Relaxed structures from a DFT study of Rh on Ta's site in Ta2O5 (C2/c)

They can include metastable forms and reference structures, such as a clean host or a free molecule. Learned potentials proposed many of the starting structures, and made any amorphous part.

A periodic cell (O50RhTa19, charge -2), relaxed in r2SCAN:
70
Lattice="6.4114 -7.3006 0.0282 -7.7548 -2.4335 5.341 -5.068 -7.3006 -5.3974" pbc="T T T"
Ta -0.648 -13.455 -4.141
O -5.369 -6.793 -4.068
Ta -3.632 -11.021 -3.943
Rh -3.519 -6.084 -3.824
O -1.766 -14.966 -3.392
O -1.799 -10.083 -3.39
O 2.119 -11.888 -2.805
O -4.311 -9.477 -2.845
O -0.761 -12.446 -2.563
O -7.171 -10.008 -2.586
O -0.78 -7.564 -2.557
O -3.289 -11.832 -2.024
O 3.13 -9.371 -1.995
O -3.28 -6.952 -1.949
Ta -1.472 -10.99 -1.475
Ta -7.854 -8.495 -1.471
O -6.096 -12.635 -1.383
O 0.303 -10.235 -1.368
O -6.078 -7.79 -1.378
Ta -1.471 -6.06 -1.449
Ta 2.082 -10.933 -1.278
Ta -4.299 -8.5 -1.294
O 0.328 -5.37 -1.342
Ta -4.368 -13.485 -1.194
Ta 2.104 -6.053 -1.231
O -2.422 -14.248 -0.698
O -8.864 -11.83 -0.736
O -2.463 -9.391 -0.7
O 3.963 -6.95 -0.672
O -2.459 -4.511 -0.7
O -4.964 -14.866 -0.167
O -4.977 -9.987 -0.152
O 1.453 -7.583 -0.148
O -4.979 -5.124 -0.15
O 1.431 -2.712 -0.114
O -7.858 -14.326 0.097
O -1.44 -11.89 0.139
O -7.823 -9.46 0.096
O -1.438 -7.022 0.127
O -1.447 -2.157 0.126
O -10.317 -10.119 0.59
O -3.952 -12.499 0.677
O -3.957 -7.635 0.675
O 2.441 -5.214 0.674
O -3.955 -2.779 0.665
Ta -8.579 -10.947 1.206
Ta -2.117 -8.541 1.226
Ta -8.522 -6.098 1.213
Ta -2.13 -3.663 1.239
O -6.763 -11.66 1.294
O -0.336 -9.233 1.333
O -6.744 -6.805 1.321
O -0.355 -4.379 1.32
Ta -5.002 -10.97 1.406
Ta 1.443 -8.514 1.45
Ta -4.98 -6.079 1.422
O -3.129 -10.073 1.984
O -9.481 -7.623 1.962
O -3.127 -5.21 1.98
O -5.635 -9.465 2.535
O 0.777 -7.037 2.535
O -5.625 -4.604 2.562
O -2.118 -7.56 2.794
O -8.513 -5.126 2.79
O -4.627 -6.961 3.35
O -4.616 -2.094 3.344
Ta -2.795 -10.937 3.918
Ta -2.78 -6.059 3.932
O -1.023 -10.214 4.001
Ta -5.672 -3.605 4.155

A periodic cell (O50RhTa19, atomic moments summing to 1.9 μB), relaxed in r2SCAN:
70
Lattice="6.4114 -7.3006 0.0282 -7.7548 -2.4335 5.341 -5.068 -7.3006 -5.3974" pbc="T T T"
Ta -0.676 -13.443 -4.115
Ta -3.623 -10.976 -3.997
O -5.349 -6.81 -4.039
Rh -3.548 -6.065 -3.867
O -1.778 -14.952 -3.383
O -1.8 -10.086 -3.381
O 2.098 -11.9 -2.828
O -4.302 -9.483 -2.847
O -0.779 -12.43 -2.555
O -7.18 -10.01 -2.578
O -0.785 -7.566 -2.55
O -3.293 -6.929 -2.055
O -3.301 -11.829 -2.024
O 3.129 -9.386 -1.998
Ta -1.414 -10.925 -1.461
Ta -7.847 -8.511 -1.474
O -6.081 -7.79 -1.382
Ta -1.424 -6.06 -1.436
Ta -4.26 -13.322 -1.281
O -6.065 -12.7 -1.339
Ta 2.12 -10.944 -1.263
O 0.341 -10.218 -1.342
Ta -4.303 -8.505 -1.294
O 0.344 -5.352 -1.342
Ta 2.125 -6.055 -1.229
O -2.492 -14.271 -0.685
O -8.876 -11.831 -0.722
O -2.46 -9.38 -0.718
O 3.96 -6.955 -0.657
O -2.456 -4.519 -0.701
O -4.97 -10.001 -0.169
O -4.97 -5.133 -0.166
O 1.419 -2.712 -0.16
O -4.956 -14.93 -0.067
O 1.44 -7.556 -0.12
O -7.832 -14.355 0.103
O -1.473 -11.897 0.117
O -7.846 -9.457 0.103
O -1.454 -7.029 0.122
O -1.448 -2.165 0.129
O -10.369 -10.107 0.616
O -3.984 -12.538 0.673
O -3.956 -7.636 0.652
O 2.466 -5.202 0.691
O -3.956 -2.782 0.658
Ta -8.57 -10.945 1.21
Ta -2.124 -8.542 1.243
Ta -8.519 -6.093 1.213
Ta -2.11 -3.677 1.245
O -6.771 -11.654 1.304
O -0.339 -9.232 1.329
O -6.748 -6.802 1.306
O -0.339 -4.383 1.338
Ta -5.006 -10.962 1.408
Ta 1.442 -8.54 1.435
Ta -4.975 -6.085 1.412
O -3.138 -10.079 1.979
O -9.52 -7.643 1.958
O -3.123 -5.211 1.99
O -5.639 -9.47 2.541
O -5.633 -4.6 2.537
O 0.76 -7.066 2.599
O -2.118 -7.562 2.803
O -8.522 -5.132 2.786
O -4.623 -2.09 3.35
O -4.617 -6.959 3.35
Ta -2.794 -10.938 3.926
Ta -2.789 -6.07 3.942
O -1.024 -10.206 4.003
Ta -5.671 -3.602 4.11

A periodic cell (O50RhTa19, charge +2, atomic moments summing to 1.8 μB), relaxed in r2SCAN:
70
Lattice="6.4114 -7.3006 0.0282 -7.7548 -2.4335 5.341 -5.068 -7.3006 -5.3974" pbc="T T T"
Ta -0.734 -13.407 -4.133
Ta -3.626 -10.964 -3.986
O -5.314 -6.762 -4.008
Rh -3.561 -6.066 -3.834
O -1.776 -14.942 -3.376
O -1.792 -10.078 -3.375
O 2.111 -11.908 -2.843
O -4.297 -9.476 -2.849
O -0.748 -12.42 -2.572
O -7.196 -10.013 -2.573
O -0.792 -7.563 -2.556
O -3.296 -6.933 -2.053
O -3.272 -11.821 -2.036
O 3.13 -9.408 -1.998
Ta -7.855 -8.506 -1.489
Ta -1.416 -10.899 -1.446
O -6.092 -7.804 -1.367
Ta -1.407 -6.072 -1.411
Ta -4.259 -13.299 -1.301
O -6.068 -12.69 -1.348
O 0.352 -10.221 -1.338
Ta -4.314 -8.523 -1.278
O 0.351 -5.346 -1.341
Ta 2.125 -10.932 -1.217
Ta 2.13 -6.059 -1.249
O -2.517 -14.28 -0.687
O -8.895 -11.809 -0.706
O -2.457 -9.381 -0.713
O 3.962 -6.962 -0.661
O -2.449 -4.525 -0.705
O -4.971 -10.028 -0.178
O -4.963 -5.161 -0.192
O -4.981 -14.906 -0.051
O 1.44 -7.549 -0.126
O 1.445 -2.641 -0.124
O -7.821 -14.352 0.095
O -1.473 -11.904 0.114
O -7.938 -9.459 0.117
O -1.448 -7.038 0.14
O -1.444 -2.162 0.145
O -3.955 -7.658 0.647
O -3.96 -2.788 0.642
O -3.987 -12.562 0.669
O -10.411 -9.998 0.657
O 2.488 -5.193 0.694
Ta -8.488 -10.997 1.232
Ta -8.504 -6.085 1.199
Ta -2.101 -3.679 1.247
O -6.742 -11.683 1.329
O -0.335 -9.248 1.332
Ta -2.111 -8.546 1.258
O -6.751 -6.824 1.293
O -0.328 -4.383 1.336
Ta -4.966 -10.958 1.421
Ta 1.431 -8.529 1.424
Ta -4.966 -6.124 1.388
O -9.565 -7.673 1.943
O -3.133 -10.095 1.978
O -3.141 -5.208 1.986
O -5.64 -9.473 2.525
O -5.668 -4.606 2.478
O 0.759 -7.063 2.592
O -2.122 -7.56 2.812
O -8.533 -5.152 2.784
O -4.625 -6.949 3.342
O -4.636 -2.092 3.35
Ta -2.782 -10.945 3.934
Ta -2.79 -6.06 3.927
O -1.019 -10.211 4.019
Ta -5.662 -3.637 4.019

A periodic cell (O50RhTa19, charge +4), relaxed in r2SCAN:
70
Lattice="6.4114 -7.3006 0.0282 -7.7548 -2.4335 5.341 -5.068 -7.3006 -5.3974" pbc="T T T"
Ta -0.747 -13.399 -4.143
Ta -3.619 -10.946 -3.987
O -5.28 -6.738 -4.019
Rh -3.563 -6.052 -3.846
O -1.765 -14.936 -3.365
O -1.776 -10.092 -3.365
O -4.276 -9.469 -2.858
O 2.113 -11.92 -2.845
O -0.714 -12.416 -2.579
O -7.175 -10.016 -2.568
O -0.856 -7.559 -2.572
O -3.253 -11.831 -2.051
O -3.287 -6.928 -2.103
O 3.142 -9.407 -2.002
Ta -7.838 -8.513 -1.491
O -6.057 -12.666 -1.363
Ta -1.407 -10.891 -1.448
O -6.076 -7.791 -1.379
Ta -1.388 -6.05 -1.407
O 0.365 -5.34 -1.352
Ta -4.253 -13.291 -1.307
O 0.36 -10.213 -1.332
Ta -4.322 -8.556 -1.257
Ta 2.147 -6.06 -1.264
Ta 2.131 -10.908 -1.193
O -2.534 -14.295 -0.672
O -8.891 -11.83 -0.701
O -2.448 -9.383 -0.714
O 3.962 -6.968 -0.67
O -2.443 -4.524 -0.715
O -4.97 -10.055 -0.194
O -4.941 -5.166 -0.207
O 1.45 -7.526 -0.118
O 1.459 -2.615 -0.118
O -4.979 -14.89 -0.032
O -7.723 -14.397 0.075
O -1.485 -11.919 0.107
O -7.947 -9.467 0.111
O -1.436 -7.044 0.129
O -1.429 -2.163 0.148
O -3.944 -7.659 0.63
O -3.943 -2.78 0.637
O -3.995 -12.576 0.671
O -10.441 -9.952 0.688
O 2.555 -5.168 0.684
Ta -8.494 -11.011 1.207
Ta -2.085 -8.551 1.241
Ta -8.487 -6.09 1.204
Ta -2.078 -3.676 1.244
O -0.32 -9.27 1.324
O -6.737 -6.84 1.279
O -0.309 -4.391 1.325
O -6.751 -11.672 1.357
Ta -4.955 -10.959 1.436
Ta 1.431 -8.514 1.429
Ta -4.959 -6.134 1.384
O -9.578 -7.67 1.949
O -3.137 -10.092 1.969
O -3.13 -5.204 1.988
O -5.644 -9.465 2.51
O -5.667 -4.615 2.477
O 0.762 -7.066 2.592
O -2.1 -7.555 2.794
O -8.516 -5.144 2.784
O -4.603 -6.95 3.329
O -4.619 -2.096 3.344
Ta -2.766 -10.944 3.937
Ta -2.756 -6.059 3.89
O -1.007 -10.19 4.025
Ta -5.652 -3.631 4.008

A periodic cell (O50RhTa19, charge -4), relaxed in r2SCAN:
70
Lattice="6.4114 -7.3006 0.0282 -7.7548 -2.4335 5.341 -5.068 -7.3006 -5.3974" pbc="T T T"
Ta -0.659 -13.455 -4.154
O -5.404 -6.823 -4.044
Ta -3.639 -11.028 -3.922
Rh -3.546 -6.081 -3.819
O -1.778 -14.965 -3.386
O -1.804 -10.09 -3.396
O 2.072 -11.755 -2.865
O -4.312 -9.473 -2.841
O -0.759 -12.445 -2.557
O -7.164 -10.008 -2.585
O -0.804 -7.56 -2.578
O -3.291 -11.832 -2.021
O 3.135 -9.358 -1.974
O -3.307 -6.937 -1.933
Ta -1.456 -10.994 -1.477
Ta -7.845 -8.5 -1.492
Ta -1.472 -6.065 -1.49
O -6.082 -12.619 -1.389
O 0.294 -10.21 -1.35
O -6.086 -7.793 -1.357
Ta 2.076 -10.943 -1.274
Ta -4.297 -8.5 -1.275
O 0.329 -5.365 -1.35
Ta -4.368 -13.491 -1.175
Ta 2.102 -6.048 -1.222
O -8.869 -11.856 -0.791
O -2.423 -14.255 -0.697
O -2.468 -9.395 -0.707
O 3.974 -6.939 -0.678
O -2.453 -4.488 -0.706
O -4.98 -14.878 -0.181
O -4.97 -5.119 -0.15
O -4.976 -9.984 -0.137
O 1.451 -7.579 -0.139
O 1.43 -2.735 -0.107
O -7.842 -14.328 0.1
O -1.428 -11.892 0.137
O -7.839 -9.473 0.077
O -1.418 -7.03 0.114
O -1.43 -2.159 0.126
O -10.333 -10.129 0.599
O -3.942 -12.509 0.679
O -3.946 -7.636 0.683
O 2.449 -5.213 0.682
O -3.95 -2.768 0.696
Ta -8.595 -10.964 1.171
Ta -2.12 -8.524 1.198
Ta -8.519 -6.111 1.209
Ta -2.131 -3.657 1.216
O -6.759 -11.638 1.304
O -0.34 -9.241 1.334
O -6.739 -6.826 1.312
O -0.356 -4.384 1.33
Ta -4.999 -10.976 1.432
Ta 1.433 -8.523 1.457
Ta -4.993 -6.058 1.452
O -3.11 -10.065 1.98
O -9.48 -7.617 1.965
O -3.102 -5.216 1.971
O -5.634 -9.461 2.539
O 0.779 -7.037 2.542
O -5.629 -4.612 2.557
O -2.11 -7.573 2.795
O -8.51 -5.132 2.787
O -4.622 -2.098 3.344
O -4.617 -6.97 3.355
Ta -2.779 -10.935 3.902
Ta -2.755 -6.075 3.919
O -1.014 -10.234 4.008
Ta -5.641 -3.613 4.2

A periodic cell (O50RhTa19, charge -3, atomic moments summing to 0.9 μB), relaxed in r2SCAN:
70
Lattice="6.4114 -7.3006 0.0282 -7.7548 -2.4335 5.341 -5.068 -7.3006 -5.3974" pbc="T T T"
Ta -0.669 -13.458 -4.143
O -5.432 -6.855 -4.063
Ta -3.635 -11.026 -3.932
Rh -3.54 -6.096 -3.83
O -1.783 -14.963 -3.378
O -1.797 -10.089 -3.397
O 2.064 -11.779 -2.83
O -4.308 -9.469 -2.845
O -0.757 -12.446 -2.552
O -7.167 -10.003 -2.585
O -0.787 -7.562 -2.564
O -3.287 -11.822 -2.03
O 3.139 -9.353 -1.988
O -3.292 -6.944 -1.934
Ta -1.463 -10.995 -1.475
Ta -7.85 -8.498 -1.477
Ta -1.476 -6.056 -1.474
O -6.091 -12.631 -1.388
O -6.08 -7.792 -1.365
Ta 2.075 -10.924 -1.273
O 0.291 -10.209 -1.349
Ta -4.297 -8.496 -1.289
O 0.33 -5.369 -1.337
Ta -4.368 -13.491 -1.183
Ta 2.101 -6.051 -1.227
O -8.845 -11.85 -0.764
O -2.423 -14.251 -0.691
O -2.467 -9.386 -0.706
O 3.963 -6.947 -0.674
O -2.459 -4.501 -0.699
O -4.974 -14.879 -0.191
O -4.972 -5.121 -0.151
O -4.97 -9.985 -0.143
O 1.454 -7.582 -0.146
O 1.432 -2.729 -0.116
O -7.853 -14.331 0.097
O -1.433 -11.884 0.141
O -7.824 -9.466 0.09
O -1.431 -7.023 0.119
O -1.441 -2.16 0.124
O -10.285 -10.179 0.565
O -3.951 -12.506 0.676
O -3.953 -7.636 0.677
O 2.421 -5.213 0.667
O -3.946 -2.763 0.702
Ta -8.581 -10.962 1.196
Ta -2.118 -8.533 1.207
Ta -8.526 -6.1 1.216
Ta -2.137 -3.658 1.232
O -6.75 -11.658 1.287
O -0.338 -9.234 1.334
O -6.74 -6.806 1.313
O -0.359 -4.375 1.327
Ta -4.998 -10.97 1.417
Ta -4.984 -6.069 1.431
Ta 1.44 -8.514 1.457
O -3.119 -10.066 1.985
O -9.452 -7.608 1.987
O -3.112 -5.216 1.973
O -5.639 -9.465 2.535
O 0.775 -7.032 2.534
O -5.617 -4.616 2.555
O -2.11 -7.57 2.791
O -8.509 -5.117 2.789
O -4.621 -6.969 3.347
O -4.619 -2.093 3.351
Ta -2.787 -10.931 3.915
Ta -2.767 -6.074 3.926
O -1.013 -10.223 4.005
Ta -5.655 -3.619 4.172

A periodic cell (O50RhTa19, charge -1, atomic moments summing to 0.9 μB), relaxed in r2SCAN:
70
Lattice="6.4114 -7.3006 0.0282 -7.7548 -2.4335 5.341 -5.068 -7.3006 -5.3974" pbc="T T T"
Ta -0.657 -13.452 -4.133
O -5.359 -6.785 -4.072
Ta -3.628 -11.009 -3.96
Rh -3.515 -6.06 -3.852
O -1.77 -14.965 -3.388
O -1.805 -10.081 -3.384
O 2.118 -11.902 -2.826
O -4.311 -9.487 -2.84
O -0.768 -12.439 -2.562
O -7.18 -10.011 -2.583
O -0.781 -7.564 -2.552
O -3.298 -11.848 -2.009
O 3.125 -9.385 -1.993
O -3.28 -6.944 -2.018
Ta -1.454 -10.97 -1.469
Ta -7.85 -8.499 -1.471
O -6.084 -12.663 -1.358
O 0.318 -10.236 -1.362
O -6.076 -7.792 -1.38
Ta -1.442 -6.057 -1.441
Ta 2.095 -10.937 -1.268
Ta -4.298 -8.501 -1.297
O 0.339 -5.359 -1.342
Ta -4.332 -13.434 -1.224
Ta 2.116 -6.056 -1.23
O -2.437 -14.254 -0.696
O -8.874 -11.823 -0.723
O -2.465 -9.386 -0.707
O 3.962 -6.952 -0.666
O -2.459 -4.519 -0.702
O -4.979 -9.989 -0.159
O -4.972 -5.132 -0.164
O -4.956 -14.894 -0.144
O 1.448 -7.575 -0.139
O 1.429 -2.705 -0.12
O -7.861 -14.327 0.101
O -1.447 -11.888 0.136
O -7.839 -9.462 0.1
O -1.446 -7.027 0.123
O -1.45 -2.161 0.13
O -10.352 -10.092 0.616
O -3.959 -12.507 0.681
O -3.955 -7.633 0.662
O 2.449 -5.213 0.682
O -3.959 -2.786 0.653
Ta -8.566 -10.95 1.212
Ta -2.121 -8.541 1.236
Ta -8.519 -6.091 1.212
Ta -2.121 -3.669 1.243
O -6.766 -11.66 1.304
O -0.337 -9.229 1.333
O -6.743 -6.803 1.314
O -0.35 -4.384 1.328
Ta -4.998 -10.964 1.402
Ta 1.445 -8.526 1.441
Ta -4.978 -6.083 1.418
O -3.134 -10.075 1.984
O -9.488 -7.627 1.959
O -3.13 -5.207 1.985
O -5.634 -9.468 2.539
O 0.773 -7.046 2.555
O -5.633 -4.604 2.555
O -2.12 -7.556 2.798
O -8.516 -5.129 2.791
O -4.623 -6.959 3.347
O -4.624 -2.092 3.35
Ta -2.795 -10.941 3.923
Ta -2.792 -6.061 3.938
O -1.027 -10.214 4
Ta -5.675 -3.603 4.135

A periodic cell (O50RhTa19, charge +1, atomic moments summing to 2.7 μB), relaxed in r2SCAN:
70
Lattice="6.4114 -7.3006 0.0282 -7.7548 -2.4335 5.341 -5.068 -7.3006 -5.3974" pbc="T T T"
Ta -0.71 -13.419 -4.122
Ta -3.625 -10.969 -3.989
O -5.326 -6.782 -4.023
Rh -3.555 -6.082 -3.865
O -1.773 -14.945 -3.379
O -1.794 -10.08 -3.375
O 2.12 -11.909 -2.839
O -4.301 -9.482 -2.845
O -0.763 -12.422 -2.565
O -7.185 -10.013 -2.574
O -0.781 -7.564 -2.552
O -3.287 -11.825 -2.031
O 3.131 -9.395 -1.996
O -3.29 -6.935 -2.05
Ta -1.414 -10.909 -1.451
Ta -7.852 -8.511 -1.479
O -6.086 -7.797 -1.373
Ta -1.418 -6.069 -1.425
Ta -4.261 -13.31 -1.293
O -6.067 -12.693 -1.346
O 0.349 -10.223 -1.34
Ta -4.309 -8.512 -1.287
O 0.345 -5.349 -1.346
Ta 2.128 -10.944 -1.248
Ta 2.125 -6.056 -1.24
O -2.512 -14.279 -0.686
O -8.888 -11.816 -0.712
O -2.458 -9.381 -0.714
O 3.963 -6.956 -0.658
O -2.454 -4.522 -0.705
O -4.969 -10.012 -0.17
O -4.968 -5.144 -0.173
O -4.987 -14.929 -0.074
O 1.441 -7.551 -0.123
O 1.437 -2.669 -0.135
O -7.824 -14.35 0.1
O -1.472 -11.906 0.113
O -7.895 -9.46 0.109
O -1.45 -7.033 0.131
O -1.444 -2.162 0.139
O -3.956 -2.785 0.649
O -3.985 -12.548 0.668
O -10.401 -10.042 0.654
O -3.955 -7.646 0.651
O 2.482 -5.198 0.694
Ta -8.523 -10.972 1.222
Ta -8.516 -6.09 1.206
Ta -2.108 -3.676 1.247
O -6.756 -11.669 1.32
O -0.337 -9.24 1.33
Ta -2.118 -8.543 1.252
O -6.753 -6.813 1.299
O -0.334 -4.382 1.332
Ta -4.981 -10.96 1.414
Ta 1.437 -8.536 1.428
Ta -4.972 -6.107 1.399
O -9.555 -7.665 1.943
O -3.134 -10.087 1.978
O -3.135 -5.208 1.99
O -5.637 -9.47 2.534
O -5.656 -4.601 2.511
O 0.761 -7.065 2.594
O -2.121 -7.559 2.809
O -8.531 -5.145 2.784
O -4.622 -6.951 3.349
O -4.628 -2.091 3.345
Ta -2.789 -10.942 3.932
Ta -2.79 -6.062 3.935
O -1.022 -10.211 4.012
Ta -5.662 -3.617 4.062

A periodic cell (O50RhTa19, charge +3, atomic moments summing to 1 μB), relaxed in r2SCAN:
70
Lattice="6.4114 -7.3006 0.0282 -7.7548 -2.4335 5.341 -5.068 -7.3006 -5.3974" pbc="T T T"
Ta -0.751 -13.393 -4.141
Ta -3.624 -10.95 -4.007
O -5.316 -6.758 -3.988
Rh -3.57 -6.041 -3.823
O -1.777 -14.939 -3.373
O -1.786 -10.079 -3.383
O -4.281 -9.462 -2.857
O 2.107 -11.896 -2.832
O -0.749 -12.419 -2.575
O -7.192 -10.012 -2.56
O -0.871 -7.566 -2.572
O -3.267 -11.803 -2.056
O -3.272 -6.939 -2.068
O 3.137 -9.397 -1.996
Ta -7.87 -8.502 -1.498
O -6.063 -12.687 -1.352
Ta -1.409 -10.892 -1.45
O -6.097 -7.811 -1.357
Ta -1.384 -6.031 -1.398
O 0.37 -5.341 -1.352
Ta -4.248 -13.27 -1.319
O 0.352 -10.205 -1.343
Ta 2.15 -6.068 -1.268
Ta 2.124 -10.909 -1.206
Ta -4.344 -8.573 -1.247
O -2.536 -14.279 -0.69
O -8.895 -11.81 -0.712
O -2.462 -9.383 -0.719
O 3.967 -6.956 -0.67
O -2.442 -4.518 -0.706
O -4.986 -10.062 -0.185
O -4.947 -5.173 -0.217
O 1.443 -7.541 -0.136
O 1.45 -2.615 -0.129
O -5.005 -14.903 -0.04
O -7.807 -14.348 0.089
O -1.477 -11.902 0.109
O -7.978 -9.462 0.117
O -1.441 -7.031 0.132
O -1.444 -2.158 0.152
O -3.953 -7.67 0.63
O -3.962 -2.787 0.639
O -3.994 -12.572 0.658
O -10.421 -9.98 0.668
O 2.498 -5.187 0.684
Ta -8.478 -11.032 1.192
Ta -2.096 -8.544 1.244
Ta -8.497 -6.085 1.193
O -0.329 -9.253 1.322
O -6.747 -6.826 1.28
O -0.322 -4.375 1.333
Ta -2.098 -3.669 1.254
O -6.742 -11.686 1.352
Ta -4.941 -10.969 1.441
Ta 1.428 -8.513 1.42
Ta -4.958 -6.131 1.369
O -3.134 -10.094 1.97
O -9.573 -7.662 1.956
O -3.143 -5.207 1.979
O -5.679 -4.608 2.449
O -5.651 -9.475 2.505
O 0.756 -7.058 2.592
O -2.113 -7.564 2.801
O -8.529 -5.148 2.779
O -4.618 -6.949 3.327
O -4.638 -2.092 3.338
Ta -2.768 -10.946 3.939
Ta -2.777 -6.073 3.906
O -1.011 -10.204 4.016
Ta -5.656 -3.639 3.984

A periodic cell (O120RhTa47, charge -2), relaxed in r2SCAN:
168
Lattice="-12.8228 0 -0.0563 -3.7247 7.3006 -10.7666 -3.7247 -7.3006 -10.7666" pbc="T T T"
O -17.767 -0.408 -20.936
O -7.762 0.498 -20.196
O -10.575 -0.364 -19.536
O -13.1 0.258 -18.984
O -15.99 -0.283 -18.728
O -12.083 -2.099 -18.176
O -18.493 0.339 -18.129
Ta -10.252 -1.19 -17.61
Ta -16.677 1.229 -17.631
O -8.475 -0.494 -17.503
O -14.887 1.923 -17.509
Ta -6.7 -1.196 -17.426
Ta -13.117 1.223 -17.407
O -17.672 -2.095 -16.887
O -17.667 2.782 -16.874
O -11.258 0.34 -16.847
O -7.355 -2.707 -16.295
O -13.757 -0.284 -16.284
O -7.361 2.162 -16.284
O -10.25 -2.173 -16.041
O -16.658 0.267 -16.046
O -10.244 2.69 -16.017
O -12.754 -2.801 -15.497
O -6.353 -0.357 -15.459
O -12.759 2.09 -15.475
Ta -10.905 -3.675 -14.919
O -15.559 -1.957 -14.851
Ta -17.328 -1.237 -14.947
Ta -10.926 1.196 -14.9
Ta -17.337 3.628 -14.941
O -9.129 -4.386 -14.832
O -9.144 0.489 -14.814
O -15.557 2.928 -14.832
Ta -7.356 -3.673 -14.727
Ta -13.777 -1.279 -14.711
Ta -7.368 1.191 -14.727
Ta -13.787 3.654 -14.722
O -5.524 -2.784 -14.151
O -11.936 -0.353 -14.173
O -11.916 4.505 -14.167
O -5.522 2.078 -14.14
O -14.43 -4.611 -13.656
O -8.035 -2.174 -13.61
O -14.454 0.254 -13.627
O -8.029 2.696 -13.6
O -14.411 5.131 -13.6
O -17.327 -5.136 -13.377
O -17.335 -0.278 -13.37
O -17.333 4.589 -13.365
O -10.897 -2.719 -13.348
O -10.914 2.154 -13.328
O -7.014 -4.525 -12.789
O -13.412 -2.104 -12.809
O -7.024 0.338 -12.772
O -13.423 2.764 -12.795
O -7.015 5.208 -12.773
Ta -11.574 -6.068 -12.227
Ta -5.168 -3.625 -12.196
O -16.235 -2.911 -12.168
Ta -11.637 -1.242 -12.229
Ta -5.183 1.222 -12.199
O -16.227 1.927 -12.157
Ta -11.586 3.667 -12.216
Ta -5.172 6.096 -12.198
O -9.795 -5.361 -12.149
O -9.833 -0.516 -12.148
Ta -14.447 1.224 -12.064
O -9.805 4.368 -12.128
Ta -8.021 -6.06 -12.023
Ta -14.51 -3.773 -11.977
Ta -8.066 -1.205 -12.04
Ta -8.031 3.665 -12.033
Ta -14.453 6.15 -12.016
O -12.56 -4.526 -11.482
O -6.197 -2.088 -11.46
O -12.609 0.339 -11.48
O -6.191 2.772 -11.458
O -12.591 5.195 -11.492
O -15.108 -5.157 -10.963
O -15.125 4.579 -10.965
O -8.704 -2.704 -10.917
O -15.113 -0.274 -10.943
O -8.701 2.155 -10.922
O -8.693 7.029 -10.924
O -11.546 -7.032 -10.662
O -5.181 -4.593 -10.634
O -11.576 -2.164 -10.643
O -5.179 0.261 -10.628
O -11.582 2.692 -10.649
O -5.173 5.127 -10.629
O -7.698 -5.209 -10.114
O -14.087 -2.784 -10.113
O -7.691 -0.354 -10.095
O -14.097 2.079 -10.118
O -7.686 4.514 -10.091
Ta -12.29 6.087 -9.55
Ta -5.725 -6.154 -9.525
Ta -12.246 -3.685 -9.538
Ta -5.848 -1.253 -9.52
Ta -12.256 1.189 -9.543
Ta -5.847 3.628 -9.51
O -10.48 5.37 -9.461
O -10.468 -4.384 -9.441
Ta -8.686 -3.702 -9.357
O -4.068 -1.947 -9.421
Ta -15.108 -1.256 -9.38
O -10.479 0.483 -9.445
Ta -8.703 1.188 -9.353
O -4.07 2.919 -9.421
Ta -15.114 3.63 -9.393
Ta -8.715 6.071 -9.349
Rh -15.003 -6.1 -9.245
O -13.209 -5.208 -8.789
O -6.86 -2.788 -8.777
O -13.271 -0.352 -8.802
O -6.861 2.078 -8.78
O -13.274 4.504 -8.802
O -2.953 -4.596 -8.206
O -9.364 -2.175 -8.233
O -2.958 0.26 -8.213
O -9.371 2.696 -8.246
O -2.963 5.129 -8.221
O -12.245 -2.703 -7.966
O -5.848 -0.275 -7.956
O -12.26 2.153 -7.971
O -5.843 -5.145 -7.943
O -5.843 4.583 -7.939
O -8.372 -4.538 -7.403
O -14.759 -2.08 -7.438
O -8.353 0.34 -7.412
O -14.771 2.772 -7.437
Ta -12.917 -1.213 -6.857
Ta -12.932 3.667 -6.865
Ta -6.498 -3.678 -6.845
O -11.143 -0.502 -6.759
Ta -6.513 1.224 -6.832
O -11.152 4.365 -6.767
Ta -2.963 -3.652 -6.676
O -4.746 -2.93 -6.737
Ta -9.361 -1.218 -6.666
O -4.736 1.93 -6.743
Ta -9.377 3.657 -6.67
Ta -2.957 1.224 -6.645
O -7.533 -2.105 -6.092
O -13.942 0.341 -6.119
O -7.528 2.769 -6.103
O -10.037 2.147 -5.573
O -10.052 -2.705 -5.541
O -3.632 -0.274 -5.527
O -12.928 -2.166 -5.28
O -6.508 0.258 -5.267
O -12.932 2.695 -5.295
O -2.617 -2.782 -4.685
O -9.019 -0.351 -4.721
O -2.616 2.08 -4.699
Ta -7.196 -1.247 -4.151
Ta -13.595 1.192 -4.174
O -5.411 -1.946 -4.051
O -11.822 0.484 -4.087
Ta -3.639 -1.241 -3.957
Ta -10.05 1.213 -3.975
O -1.788 -0.353 -3.377
O -8.19 2.079 -3.419
O -4.287 0.259 -2.829
O -7.18 -0.277 -2.585
O -9.685 0.346 -2.048
O -12.502 -0.488 -1.42
O -2.453 0.34 -0.69
